Relaxed structures from a DFT study of S substituting for Ni at the Σ5 (310)[001] symmetric tilt grain boundary in fluorite NiSi2

They can include metastable forms and reference structures, such as a clean host or a free molecule. Learned potentials proposed many of the starting structures, and made any amorphous part.

A periodic cell (Ni55SSi112), relaxed in r2SCAN with the first 26 atoms held:
168
Lattice="5.3861 8.5162 0 -5.3861 8.5162 0 0 0 24.5604" pbc="T T T"
Ni -2.555 5.174 0.981
Ni 2.831 5.174 0.981
Si -3.897 9 1.099
Si 1.489 9.001 1.099
Si -1.43 9.138 1.162
Si 3.956 9.138 1.162
Ni 0.074 2.162 1.95
Ni 0.074 10.678 1.95
Ni -0.148 6.167 22.592
Ni -0.148 14.683 22.592
Si -3.992 10.443 22.722
Si 1.394 10.443 22.722
Si -1.388 10.543 22.737
Si 3.998 10.544 22.737
Si -1.474 4.523 23.595
Si -1.474 13.039 23.595
Si 1.407 4.787 23.678
Ni -2.56 8.873 23.684
Ni 2.826 8.874 23.684
Si 1.407 13.303 23.678
Ni -4.142 7.049 24.383
Si -1.248 7.027 24.362
Ni 1.244 7.049 24.383
Si 4.138 7.027 24.362
Si 0.133 2.947 24.469
Si 0.133 11.463 24.469
Si -3.947 6.642 2.033
Si 1.445 6.65 2.024
Si -1.282 6.657 2.132
Si 4.1 6.653 2.139
Si -1.29 3.993 2.634
Si 1.478 4 2.631
Si -1.284 12.505 2.62
Si 1.468 12.506 2.625
Ni -2.594 8.307 3.009
Ni 2.791 8.292 3.031
Ni 0.109 5.724 3.638
Si -3.962 10.006 3.676
Si -1.234 10.011 3.702
Si 1.421 10.007 3.669
Si 4.138 10.011 3.711
Ni 0.092 14.216 3.654
Ni -2.595 11.72 4.473
Ni 2.754 11.722 4.489
Si -3.965 7.405 4.565
Si -1.216 7.437 4.605
Si 1.434 7.399 4.613
Si 4.154 7.407 4.638
Si -1.271 4.877 5.278
Si 1.452 4.87 5.315
Si -1.255 13.379 5.334
Si 1.441 13.396 5.342
Ni 0.112 0.595 5.411
Ni 0.122 9.142 5.409
Si -1.275 2.294 6.162
Si 1.462 2.312 6.169
Ni -2.594 6.565 6.226
Si 1.471 10.832 6.22
Si -1.239 10.856 6.153
Ni 2.793 6.525 6.321
Ni 0.052 4 6.911
Si 4.194 8.246 7.122
Si -3.888 8.296 7.079
Si -1.226 8.26 7.082
Si 1.455 8.259 7.089
Ni 0.09 12.562 7.064
Si -1.224 5.674 7.862
Ni 2.848 9.933 7.901
Ni -2.524 9.988 7.865
Si 1.484 14.233 7.915
Si 1.51 5.554 8.04
Si -1.201 14.272 7.999
Si 1.413 3.158 8.597
Si -1.218 3.152 8.668
Ni 0.074 7.363 8.728
Si -1.048 11.472 8.702
Si 1.535 11.673 8.715
Ni 0.224 15.98 8.781
Ni -2.527 4.837 9.556
Si 1.542 8.958 9.58
Si -3.837 9.172 9.617
Si -1.189 9.12 9.756
Si 4.184 9.092 9.762
Ni 0.166 2.385 10.297
Si 1.416 6.45 10.42
Si -1.324 6.631 10.433
Ni 0.367 10.703 10.381
S -2.051 12.342 10.434
Si -1.254 14.999 10.351
Si -3.859 6.557 10.5
Si 1.585 12.511 11.285
Si -1.335 3.778 11.386
Ni 2.75 7.995 11.352
Ni -2.648 8.288 11.428
Si 1.355 3.975 11.477
Si 1.878 10.082 11.905
Si -4.186 10.003 12.107
Ni 4.172 9.963 12.082
Si -0.152 5.669 12.236
Si -0.936 11.774 12.177
Si -0.01 14.028 12.196
Ni -0.236 9.633 12.677
Si 1.331 7.91 13.334
Ni 2.693 11.896 13.287
Si -3.92 7.931 13.434
Si 3.875 7.99 13.383
Ni -2.909 11.917 13.45
Si -1.477 7.931 13.489
Ni -0.033 14.895 14.224
Ni -0.076 6.294 14.314
Si 3.977 10.35 14.316
Si 1.227 10.42 14.318
Si -1.481 10.404 14.385
Si -4.106 10.334 14.46
Si 1.314 13.04 14.895
Si -1.433 4.48 14.963
Si 1.245 4.508 15.044
Si -1.476 13.069 14.953
Ni 2.565 8.735 15.238
Ni -2.769 8.717 15.344
Si 3.961 7.037 15.944
Ni -0.106 2.739 15.995
Si -4.138 7.01 16.014
Si -1.407 7.022 16.006
Si 1.252 7.034 15.998
Ni -0.081 11.362 15.957
Ni -2.766 5.304 16.782
Ni 2.613 5.342 16.82
Si -4.147 9.581 16.937
Si -1.388 9.64 16.882
Si 1.237 9.62 16.861
Si 3.938 9.582 16.863
Si -1.448 3.628 17.625
Si 1.278 3.64 17.609
Si -1.431 12.18 17.627
Si 1.274 12.162 17.623
Ni -0.089 7.914 17.722
Ni -0.12 16.4 17.717
Si -1.451 6.204 18.493
Si 1.276 6.22 18.51
Ni 2.608 10.463 18.547
Si -1.46 14.715 18.52
Si 1.269 14.711 18.487
Ni -2.754 10.482 18.554
Ni -0.079 4.502 19.273
Ni -0.075 13.016 19.299
Si -4.127 8.769 19.387
Si -1.42 8.773 19.406
Si 1.262 8.766 19.398
Si 3.954 8.766 19.399
Si -1.404 2.825 20.19
Si 1.265 2.837 20.2
Ni -2.805 7.084 20.198
Ni 2.58 7.088 20.229
Si -1.398 11.343 20.205
Si 1.263 11.347 20.2
Si -1.443 5.365 20.969
Si 1.247 5.355 21
Si -1.444 13.881 20.977
Si 1.251 13.875 21.002
Ni -0.043 1.129 21.053
Ni -0.042 9.642 21.065
Ni -2.774 12.22 21.841
Ni 2.616 12.218 21.836
Si -1.419 7.943 21.878
Si 3.97 7.948 21.885
Si -4.079 7.908 22.084
Si 1.306 7.91 22.091

A periodic cell (Ni55SSi112), relaxed in r2SCAN with the first 26 atoms held:
168
Lattice="5.3861 8.5162 0 -5.3861 8.5162 0 0 0 24.5604" pbc="T T T"
Ni -2.555 5.174 0.981
Ni 2.831 5.174 0.981
Si -3.897 9 1.099
Si 1.489 9.001 1.099
Si -1.43 9.138 1.162
Si 3.956 9.138 1.162
Ni 0.074 2.162 1.95
Ni 0.074 10.678 1.95
Ni -0.148 6.167 22.592
Ni -0.148 14.683 22.592
Si -3.992 10.443 22.722
Si 1.394 10.443 22.722
Si -1.388 10.543 22.737
Si 3.998 10.544 22.737
Si -1.474 4.523 23.595
Si -1.474 13.039 23.595
Si 1.407 4.787 23.678
Ni -2.56 8.873 23.684
Ni 2.826 8.874 23.684
Si 1.407 13.303 23.678
Ni -4.142 7.049 24.383
Si -1.248 7.027 24.362
Ni 1.244 7.049 24.383
Si 4.138 7.027 24.362
Si 0.133 2.947 24.469
Si 0.133 11.463 24.469
Si -3.953 6.643 2.027
Si 1.429 6.643 2.023
Si -1.3 6.663 2.137
Si 4.09 6.659 2.135
Si -1.298 3.986 2.631
Si 1.468 3.996 2.622
Si -1.295 12.505 2.619
Si 1.465 12.507 2.632
Ni -2.61 8.31 3.018
Ni 2.775 8.302 3.017
Ni 0.083 5.711 3.641
Ni 0.084 14.224 3.642
Si -3.98 10.006 3.683
Si -1.246 10.013 3.706
Si 1.409 10.004 3.682
Si 4.129 10.013 3.708
Ni -2.614 11.722 4.474
Ni 2.76 11.711 4.501
Si -3.99 7.408 4.57
Si -1.245 7.421 4.614
Si 1.407 7.401 4.579
Si 4.135 7.415 4.617
Si -1.284 4.867 5.303
Si 1.425 4.859 5.307
Si -1.272 13.376 5.31
Si 1.418 13.376 5.318
Ni 0.078 0.606 5.421
Ni 0.1 9.122 5.42
Si -1.294 2.297 6.201
Si 1.438 2.318 6.164
Ni -2.634 6.548 6.242
Si -1.281 10.826 6.171
Si 1.447 10.817 6.212
Ni 2.766 6.529 6.258
Ni 0.06 4.001 6.973
Ni 0.066 12.512 7.002
Si -3.983 8.241 7.09
Si 1.433 8.248 7.094
Si 4.108 8.248 7.1
Si -1.272 8.255 7.082
Ni -2.606 9.956 7.85
Si -1.279 5.664 7.886
Si 1.392 5.663 7.893
Ni 2.794 9.929 7.934
Si -1.297 14.164 7.93
Si 1.397 14.188 7.887
Si -1.257 3.129 8.711
Si 1.399 3.123 8.658
Ni 0.055 7.37 8.725
Si 1.423 11.644 8.701
Si -1.292 11.66 8.702
Ni 0.023 15.875 8.766
Ni -2.611 4.789 9.536
Si -3.976 9.097 9.508
Ni 2.7 4.77 9.575
Si 1.404 9.075 9.602
Si -1.299 9.1 9.668
Si 4.069 9.074 9.827
Ni 0.118 2.327 10.329
Ni 0.088 10.827 10.305
Si -3.993 6.446 10.408
Si -1.35 6.535 10.391
Si 3.949 6.559 10.42
Si 1.34 6.487 10.452
Ni -2.73 8.142 11.217
Si 1.474 12.461 11.284
Si -1.409 3.702 11.387
Si 1.425 3.977 11.367
Ni 2.51 8.155 11.411
Si -1.511 12.163 11.385
Si -3.885 10.071 11.965
Si 1.054 9.933 12.124
Ni -1.367 9.979 12.132
Si -0.212 13.952 12.139
Si -0.139 5.549 12.211
Ni 4.574 9.517 12.207
Si -4.757 7.739 12.469
Ni 2.582 11.789 13.21
Si -1.458 7.969 13.252
Ni -2.877 11.742 13.353
Si 3.716 7.824 13.46
Si 1.331 7.891 13.455
Ni -0.307 14.614 14.23
Ni -0.157 6.344 14.254
S -3.578 8.044 14.278
Si 3.953 10.31 14.282
Si -1.355 10.362 14.364
Si 1.305 10.371 14.43
Si -4.187 10.338 14.473
Si -1.516 4.473 14.883
Si 1.263 12.986 14.889
Si 1.224 4.499 14.954
Si -1.556 12.885 14.99
Ni 2.574 8.7 15.312
Ni -0.168 2.807 15.966
Si -4.3 6.834 15.982
Si 1.204 6.995 16.023
Si 3.916 6.984 15.974
Si -1.399 7.062 16.046
Ni -0.05 11.279 15.992
Si -1.55 9.475 16.669
Ni 2.567 5.294 16.806
Ni -2.795 5.35 16.774
Si -4.116 9.648 16.879
Si 1.245 9.594 16.947
Si 3.935 9.616 16.875
Si 1.241 3.616 17.629
Si -1.464 3.669 17.628
Si -1.428 12.157 17.615
Si 1.274 12.163 17.625
Ni -0.06 16.425 17.651
Ni -0.083 7.901 17.76
Si -1.453 6.199 18.506
Si 1.278 6.194 18.52
Ni -2.733 10.457 18.514
Si -1.449 14.711 18.481
Si 1.277 14.725 18.529
Ni 2.633 10.491 18.574
Ni -0.087 4.492 19.298
Ni -0.081 13.022 19.297
Si -4.11 8.766 19.378
Si -1.411 8.774 19.411
Si 1.266 8.782 19.403
Si 3.99 8.778 19.376
Si -1.397 2.823 20.219
Si 1.275 2.826 20.185
Ni -2.801 7.08 20.223
Ni 2.609 7.096 20.197
Si -1.394 11.329 20.18
Si 1.263 11.355 20.207
Si -1.445 5.36 20.982
Si 1.259 5.361 20.997
Si -1.439 13.881 20.975
Si 1.248 13.872 21.008
Ni -0.028 1.119 21.054
Ni -0.036 9.645 21.075
Ni -2.77 12.214 21.826
Ni 2.608 12.22 21.849
Si -1.416 7.946 21.879
Si 3.976 7.947 21.88
Si -4.075 7.907 22.092
Si 1.316 7.908 22.087

A periodic cell (Ni55SSi112), relaxed in r2SCAN with the first 26 atoms held:
168
Lattice="5.3861 8.5162 0 -5.3861 8.5162 0 0 0 24.5604" pbc="T T T"
Ni -2.555 5.174 0.981
Ni 2.831 5.174 0.981
Si -3.897 9 1.099
Si 1.489 9.001 1.099
Si -1.43 9.138 1.162
Si 3.956 9.138 1.162
Ni 0.074 2.162 1.95
Ni 0.074 10.678 1.95
Ni -0.148 6.167 22.592
Ni -0.148 14.683 22.592
Si -3.992 10.443 22.722
Si 1.394 10.443 22.722
Si -1.388 10.543 22.737
Si 3.998 10.544 22.737
Si -1.474 4.523 23.595
Si -1.474 13.039 23.595
Si 1.407 4.787 23.678
Ni -2.56 8.873 23.684
Ni 2.826 8.874 23.684
Si 1.407 13.303 23.678
Ni -4.142 7.049 24.383
Si -1.248 7.027 24.362
Ni 1.244 7.049 24.383
Si 4.138 7.027 24.362
Si 0.133 2.947 24.469
Si 0.133 11.463 24.469
Si -3.965 6.641 2.022
Si 1.422 6.649 2.017
Si -1.319 6.681 2.129
Si 4.063 6.676 2.139
Si -1.313 3.992 2.623
Si 1.45 4.004 2.628
Si -1.304 12.503 2.629
Si 1.446 12.517 2.616
Ni -2.63 8.318 3.011
Ni 2.749 8.316 3.031
Ni 0.062 5.739 3.619
Ni 0.063 14.238 3.633
Si -3.996 10.011 3.686
Si -1.27 10.026 3.703
Si 1.369 10.006 3.696
Si 4.108 10.033 3.703
Ni -2.634 11.716 4.49
Ni 2.717 11.726 4.474
Si -4.021 7.43 4.56
Si -1.285 7.434 4.615
Si 1.363 7.426 4.586
Si 4.119 7.425 4.618
Si -1.338 4.898 5.258
Si 1.41 4.884 5.265
Si -1.303 13.39 5.295
Si 1.378 13.384 5.312
Ni 0.059 0.63 5.414
Ni 0.027 9.146 5.452
Si -1.333 2.328 6.17
Si 1.41 2.334 6.19
Ni -2.69 6.564 6.233
Si -1.355 10.831 6.236
Si 1.405 10.849 6.195
Ni 2.741 6.542 6.253
Ni 0.014 4.058 6.877
Ni 0.01 12.547 7.002
Si 1.385 8.244 7.078
Si -4.033 8.252 7.091
Si -1.345 8.266 7.117
Si 4.084 8.259 7.074
Si -1.321 5.672 7.847
Si 1.368 5.654 7.875
Ni 2.752 9.938 7.884
Si -1.35 14.172 7.947
Si 1.352 14.214 7.897
Ni -2.703 9.934 8.005
Si 1.255 3.164 8.616
Si -1.219 3.107 8.718
Ni 0.023 7.36 8.728
Si -1.283 11.635 8.735
Si 1.383 11.648 8.654
Ni -0.024 15.932 8.808
Ni -2.656 4.777 9.5
Ni 2.654 4.711 9.605
Si 1.37 9.035 9.567
Si -3.912 8.936 9.67
Si 3.899 9.054 9.722
Si -1.287 9.081 9.789
Ni 0.158 10.816 10.33
Si -1.335 6.465 10.38
Si 1.325 6.469 10.447
Si 3.939 6.507 10.439
Si -3.997 6.465 10.45
S 0.519 1.977 11.101
Si -1.594 3.827 11.345
Si 1.395 12.505 11.314
Ni -2.627 7.982 11.418
Ni 2.555 8.098 11.4
Si -1.351 12.211 11.408
Si 1.614 4.043 11.533
Ni 3.951 10.091 11.895
Si 1.403 10.021 12.054
Si -0.122 5.46 12.213
Ni -1.149 9.929 12.159
Si -0.117 14.106 12.196
Si -3.342 9.878 12.414
Ni 2.575 11.864 13.283
Si 3.961 8.05 13.359
Ni -2.616 11.881 13.413
Si -3.801 7.762 13.487
Si -1.364 7.947 13.457
Si 1.484 7.872 13.457
Si 4.044 10.361 14.246
Ni -0.005 14.875 14.241
Ni 0.021 6.274 14.254
Si -1.291 10.308 14.4
Si 1.336 10.339 14.415
Si -3.999 10.377 14.543
Si -1.416 4.482 14.935
Si 1.344 13.026 14.943
Si 1.393 4.498 14.978
Si -1.336 13.035 15.001
Ni 2.673 8.716 15.29
Ni -2.663 8.679 15.368
Ni -0.053 2.781 15.955
Si -4.077 7.007 16.027
Si -1.318 6.962 16.003
Si 1.327 6.995 16.011
Si 4.031 7.01 15.975
Ni 0.016 11.294 15.995
Ni -2.726 5.29 16.795
Ni 2.683 5.3 16.816
Si -4.087 9.566 16.929
Si -1.318 9.601 16.922
Si 1.324 9.578 16.925
Si 4.024 9.604 16.88
Si -1.395 3.617 17.622
Si 1.322 3.632 17.617
Si -1.377 12.139 17.626
Ni -0.018 7.871 17.733
Si 1.343 12.141 17.65
Ni -0.057 16.396 17.723
Si -1.41 6.189 18.503
Si 1.334 6.178 18.513
Si -1.411 14.711 18.522
Si 1.317 14.7 18.5
Ni -2.724 10.463 18.554
Ni 2.675 10.452 18.576
Ni -0.045 4.485 19.28
Ni -0.042 13.003 19.293
Si -1.382 8.749 19.399
Si 4.002 8.748 19.408
Si -4.09 8.758 19.406
Si 1.308 8.756 19.415
Si -1.368 2.82 20.213
Si 1.294 2.821 20.2
Ni -2.774 7.075 20.209
Ni 2.615 7.074 20.229
Si -1.377 11.34 20.21
Si 1.295 11.337 20.204
Si -1.421 5.352 20.968
Si 1.266 5.354 21.006
Si -1.42 13.865 20.976
Si 1.27 13.873 21.009
Ni -0.019 1.118 21.063
Ni -0.026 9.638 21.058
Ni -2.764 12.215 21.841
Ni 2.626 12.216 21.841
Si -1.405 7.945 21.885
Si 3.985 7.949 21.891
Si -4.064 7.9 22.089
Si 1.32 7.901 22.088

A slab (Ni55SSi112), relaxed in r2SCAN with the first 26 atoms held:
168
Lattice="5.3861 8.5162 0 -5.3861 8.5162 0 0 0 37.64" pbc="T T F"
Ni -0.23 6.217 18.13
Ni -0.23 14.733 18.13
Si -4.056 10.479 18.212
Si 1.33 10.479 18.212
Si -1.439 10.577 18.234
Si 3.947 10.577 18.234
Si -1.525 4.531 19.101
Si -1.525 13.046 19.101
Si 1.354 4.805 19.171
Ni -2.628 8.946 19.198
Ni 2.758 8.946 19.198
Si 1.354 13.321 19.171
Ni -4.043 7.02 19.839
Si -1.496 6.996 19.829
Ni 1.343 7.019 19.839
Si 3.89 6.996 19.829
Si 0.082 2.97 19.974
Si 0.082 11.487 19.974
Ni -2.606 5.163 21.07
Ni 2.78 5.162 21.07
Si -3.947 8.991 21.174
Si 1.439 8.991 21.174
Si -1.452 9.127 21.224
Si 3.934 9.127 21.224
Ni 0.034 2.175 22.011
Ni 0.034 10.691 22.011
Si 2.554 4.215 6.507
Si 2.553 12.728 6.507
Si 1.259 2.436 7.276
Si 1.258 10.949 7.276
Si -0.977 11.738 7.648
Si -0.974 3.227 7.651
Si 0.85 4.92 8.06
Si 0.846 13.431 8.059
Ni -0.115 1 8.22
Ni -0.116 9.514 8.221
Si -4.034 7.883 8.911
Si -1.599 7.874 8.908
Si 1.352 7.881 8.91
Si 3.788 7.875 8.907
Ni -2.833 12.042 9.003
Ni 2.552 12.042 9.003
Ni -0.076 6.223 9.739
Ni -0.076 14.739 9.738
Si -4.157 10.378 9.834
Si -1.478 10.369 9.805
Si 1.229 10.377 9.834
Si 3.908 10.37 9.805
Si -1.468 4.528 10.547
Si -1.467 13.044 10.548
Si 1.224 4.486 10.594
Si 1.224 13.002 10.594
Ni -2.824 8.772 10.791
Ni 2.562 8.772 10.791
Si -1.449 7.046 11.4
Si 3.937 7.046 11.4
Si -4.188 7.054 11.44
Si 1.198 7.054 11.441
Ni -0.122 2.79 11.505
Ni -0.122 11.306 11.505
Ni -2.82 5.382 12.316
Ni 2.566 5.382 12.316
Si -4.181 9.62 12.386
Si -1.467 9.636 12.374
Si 1.205 9.62 12.386
Si 3.919 9.636 12.374
Si -1.484 3.674 13.128
Si 1.234 3.672 13.149
Si -1.484 12.191 13.128
Si 1.234 12.188 13.149
Ni -0.151 7.906 13.173
Ni -0.152 16.422 13.173
Si -1.509 6.244 14.02
Si 1.221 6.244 14.004
Si 3.877 6.244 14.02
Si 1.221 14.76 14.003
Ni -2.816 10.509 14.057
Ni 2.571 10.509 14.057
Ni -0.133 4.535 14.8
Ni -0.133 13.051 14.8
Si -4.182 8.797 14.866
Si -1.474 8.794 14.881
Si 1.204 8.797 14.866
Si 3.912 8.794 14.881
Si -1.454 2.859 15.702
Si 1.208 2.864 15.707
Ni -2.866 7.134 15.729
Ni 2.52 7.134 15.729
Si -1.454 11.375 15.702
Si 1.208 11.381 15.706
Ni -0.098 1.148 16.544
Si -1.5 5.409 16.483
Si 1.181 5.405 16.519
Ni -0.098 9.665 16.544
Si -1.5 13.925 16.483
Si 1.181 13.921 16.519
Ni -2.83 12.258 17.336
Ni 2.556 12.258 17.336
Si -1.475 7.994 17.391
Si 3.911 7.994 17.392
Si -4.136 7.939 17.601
Si 1.249 7.939 17.601
Si -3.999 6.66 22.083
Si 1.382 6.657 22.082
Si -1.306 6.678 22.176
Si 4.084 6.674 22.174
Si -1.337 3.989 22.723
Si 1.427 3.999 22.709
Si -1.332 12.509 22.704
Si 1.428 12.506 22.725
Ni -2.641 8.313 23.075
Ni 2.741 8.307 23.07
Ni 0.045 5.71 23.703
Si -4.002 10.024 23.744
Si 1.384 10.022 23.746
Ni 0.052 14.22 23.699
Si -1.287 10.027 23.774
Si 4.088 10.027 23.769
Si -4.015 7.403 24.635
Si 1.371 7.409 24.64
Ni -2.645 11.723 24.554
Ni 2.729 11.703 24.593
Si -1.276 7.425 24.673
Si 4.11 7.415 24.662
Ni 0.055 0.628 25.436
Si 1.379 4.848 25.389
Si -1.301 4.858 25.386
Si -1.287 13.371 25.386
Si 1.385 13.372 25.397
Ni 0.069 9.158 25.453
Si -1.324 2.289 26.317
Si 1.411 2.32 26.267
Ni -2.662 6.532 26.294
Ni 2.736 6.513 26.273
Si 1.421 10.825 26.346
Si -1.303 10.852 26.282
Ni 0.039 3.982 27.063
Si -3.975 8.284 27.113
Si -1.328 8.28 27.093
Si 1.425 8.264 27.115
Si 4.062 8.26 27.089
Ni 0.047 12.532 27.091
Ni -2.632 9.966 27.906
Si -1.302 5.651 27.963
Si 1.371 5.659 27.95
Ni 2.766 9.899 28.025
Si -1.299 14.201 27.985
Si 1.375 14.208 27.994
Ni 0.026 7.374 28.606
Ni 0.026 15.963 28.666
Si -1.296 3.158 28.848
Si 1.39 3.132 28.906
Si -1.328 11.686 28.909
Si 1.413 11.683 28.878
Ni -2.642 4.886 29.61
Ni 2.704 4.91 29.609
Si -3.968 9.06 29.647
Si -1.32 9.011 29.694
Si 1.406 8.885 29.824
Si 3.868 8.825 29.983
Ni 0.081 10.614 30.267
Ni -0.009 2.128 30.365
Si -1.159 6.481 30.44
Si 1.271 6.519 30.456
Si -1.208 14.975 30.454
Si 1.226 14.988 30.454
Ni -2.672 7.971 31.119
S 4.12 9.792 31.874

A slab (Ni55SSi112), relaxed in r2SCAN with the first 26 atoms held:
168
Lattice="5.3861 8.5162 0 -5.3861 8.5162 0 0 0 37.64" pbc="T T F"
Ni -0.23 6.217 18.13
Ni -0.23 14.733 18.13
Si -4.056 10.479 18.212
Si 1.33 10.479 18.212
Si -1.439 10.577 18.234
Si 3.947 10.577 18.234
Si -1.525 4.531 19.101
Si -1.525 13.046 19.101
Si 1.354 4.805 19.171
Ni -2.628 8.946 19.198
Ni 2.758 8.946 19.198
Si 1.354 13.321 19.171
Ni -4.043 7.02 19.839
Si -1.496 6.996 19.829
Ni 1.343 7.019 19.839
Si 3.89 6.996 19.829
Si 0.082 2.97 19.974
Si 0.082 11.487 19.974
Ni -2.606 5.163 21.07
Ni 2.78 5.162 21.07
Si -3.947 8.991 21.174
Si 1.439 8.991 21.174
Si -1.452 9.127 21.224
Si 3.934 9.127 21.224
Ni 0.034 2.175 22.011
Ni 0.034 10.691 22.011
Si 2.505 12.614 6.565
Si 2.474 4.227 6.735
S -1.762 9.089 6.897
Si -3.435 10.471 7.314
Si 0.694 11.447 7.505
Si -0.964 3.12 7.622
Si 0.677 4.815 8.105
Si -0.988 13.08 8.058
Ni -0.009 1.063 8.15
Si 1.428 13.959 8.185
Si -1.633 7.95 8.797
Si -4.144 7.824 8.875
Si 1.381 7.95 8.889
Si 3.833 7.95 8.874
Ni -2.815 11.966 9.082
Ni 2.521 12.106 9.058
Si 1.036 10.285 9.569
Ni -0.125 6.342 9.652
Ni -0.219 14.662 9.705
Si -1.438 10.319 9.839
Si 3.948 10.426 9.763
Si -4.196 10.386 9.877
Si 1.178 4.532 10.565
Si -1.48 4.571 10.551
Si -1.482 12.963 10.631
Ni -2.863 8.666 10.708
Si 1.188 12.995 10.656
Ni 2.575 8.846 10.753
Si -4.232 6.989 11.423
Si 1.187 7.104 11.392
Si 3.896 7.074 11.391
Ni -0.134 2.847 11.528
Si -1.454 7.015 11.45
Ni -0.12 11.268 11.536
Ni 2.538 5.403 12.291
Si -4.184 9.628 12.337
Si -1.489 9.586 12.325
Ni -2.841 5.362 12.358
Si 1.228 9.617 12.397
Si 3.904 9.675 12.362
Si -1.5 12.192 13.139
Ni -0.156 16.437 13.132
Si -1.502 3.669 13.161
Si 1.23 3.689 13.154
Ni -0.14 7.901 13.181
Si 1.234 12.153 13.166
Si -1.509 6.243 14.021
Si 1.215 6.242 14.009
Si 3.873 6.251 13.998
Ni -2.818 10.491 14.017
Si 1.212 14.774 14.017
Ni 2.58 10.49 14.096
Ni -0.134 4.537 14.811
Si -4.189 8.793 14.85
Ni -0.144 13.057 14.793
Si -1.466 8.795 14.875
Si 1.203 8.789 14.87
Si 3.922 8.785 14.879
Si -1.45 2.859 15.715
Si 1.211 2.853 15.689
Ni -2.862 7.14 15.729
Ni 2.53 7.124 15.724
Si -1.462 11.367 15.692
Si 1.205 11.385 15.712
Ni -0.09 1.143 16.544
Si -1.502 5.41 16.486
Si 1.184 5.406 16.522
Ni -0.099 9.668 16.546
Si -1.501 13.919 16.485
Si 1.178 13.925 16.516
Ni -2.833 12.248 17.328
Ni 2.552 12.263 17.34
Si -1.477 7.995 17.391
Si 3.914 7.994 17.39
Si -4.133 7.94 17.605
Si 1.25 7.937 17.595
Si -4.003 6.656 22.083
Si 1.383 6.657 22.082
Si -1.301 6.674 22.176
Si 4.085 6.673 22.176
Si -1.335 3.991 22.71
Si 1.43 3.996 22.71
Si -1.335 12.507 22.71
Si 1.43 12.512 22.71
Ni -2.644 8.306 23.074
Ni 2.742 8.305 23.074
Ni 0.051 5.702 23.705
Si -4.002 10.019 23.745
Si 1.384 10.019 23.745
Ni 0.05 14.217 23.704
Si -1.295 10.024 23.768
Si 4.092 10.023 23.768
Si -4.012 7.398 24.64
Si 1.374 7.398 24.64
Ni -2.651 11.718 24.561
Ni 2.736 11.717 24.56
Si -1.278 7.411 24.668
Si 4.109 7.411 24.668
Ni 0.055 0.62 25.443
Si -1.289 4.849 25.392
Si 1.383 4.848 25.398
Ni 0.055 9.137 25.442
Si -1.289 13.366 25.393
Si 1.383 13.364 25.398
Si -1.312 2.311 26.279
Si 1.409 2.312 26.28
Ni -2.648 6.513 26.29
Ni 2.738 6.514 26.29
Si -1.313 10.827 26.28
Si 1.409 10.828 26.28
Ni 0.045 3.986 27.087
Si -3.962 8.262 27.103
Si -1.328 8.262 27.103
Si 1.424 8.262 27.103
Si 4.059 8.262 27.104
Ni 0.045 12.502 27.087
Ni -2.641 9.938 27.924
Ni 2.744 9.938 27.924
Si -1.292 5.666 27.983
Si 1.384 5.666 27.982
Si -1.292 14.182 27.982
Si 1.384 14.182 27.983
Ni 0.046 7.407 28.638
Ni 0.046 15.923 28.638
Si 1.427 3.149 28.878
Si -1.332 3.152 28.884
Si -1.332 11.668 28.884
Si 1.427 11.666 28.878
Ni -2.648 4.887 29.619
Ni 2.738 4.886 29.618
Si -3.995 9.029 29.715
Si -1.295 9.031 29.721
Si 1.39 9.03 29.714
Si 4.091 9.031 29.72
Ni 0.05 2.178 30.316
Ni 0.05 10.694 30.316
Si -1.154 6.484 30.467
Si 1.249 6.482 30.468
Si -1.156 15 30.468
Si 1.247 14.998 30.469
Ni -2.647 7.992 31.139
Ni 2.739 7.995 31.139
